Relaxed surfaces of AgInHg2Se4 (I-42m)

Miller indices refer to the conventional cell with roughly a = 6.1 Å, c = 12.2 Å. A slab's termination, or an adsorbate's site, needn't be the most stable one. Unless it was free, the lattice is the bulk crystal's, which may come from another functional.

A (001) slab (3 Ag, 6 Hg, 3 In and 12 Se atoms), relaxed in r2SCAN+rVV10:
24
Lattice="6.129 0 0 0 6.129 0 0 0 32.4769" pbc="T T F"
Hg 0 3.065 8.552
Se 4.305 1.423 8.653
Se 1.824 4.706 8.653
Ag 0 0 10.007
In 3.065 3.065 10.291
Se 1.472 1.539 11.671
Se 4.657 4.59 11.671
Hg 3.065 0 13.136
Hg 0 3.065 13.315
Se 4.581 1.496 14.777
Se 1.548 4.633 14.777
In 0 0 16.238
Ag 3.065 3.065 16.238
Se 1.548 1.496 17.7
Se 4.581 4.633 17.7
Hg 0 3.065 19.162
Hg 3.065 0 19.34
Se 4.657 1.539 20.806
Se 1.472 4.59 20.806
In 3.065 3.065 22.186
Ag 0 0 22.47
Se 1.824 1.423 23.824
Se 4.305 4.706 23.824
Hg 0 3.065 23.925

A (001) slab (3 Ag, 6 Hg, 3 In and 12 Se atoms), relaxed in r2SCAN+rVV10 with the first 12 atoms held:
24
Lattice="6.129 0 0 0 6.129 0 0 0 31.0148" pbc="T T F"
Se 4.608 1.521 11.764
Se 1.521 4.608 11.764
In 0 0 13.226
Ag 3.065 3.065 13.226
Se 1.521 1.521 14.688
Se 4.608 4.608 14.688
Hg 3.065 0 16.238
Hg 0 3.065 16.238
Se 4.585 1.544 17.789
Se 1.544 4.585 17.789
Ag 0 0 19.251
In 3.065 3.065 19.251
In 3.065 3.065 6.549
Ag 0 0 8.377
Se 1.726 1.726 8.629
Se 4.403 4.403 8.629
Hg 3.065 0 10.199
Hg 0 3.065 10.199
Se 1.57 1.57 20.71
Se 4.559 4.559 20.71
Hg 3.065 0 22.307
Hg 0 3.065 22.307
Se 5.283 0.846 23.734
Se 0.846 5.283 23.734
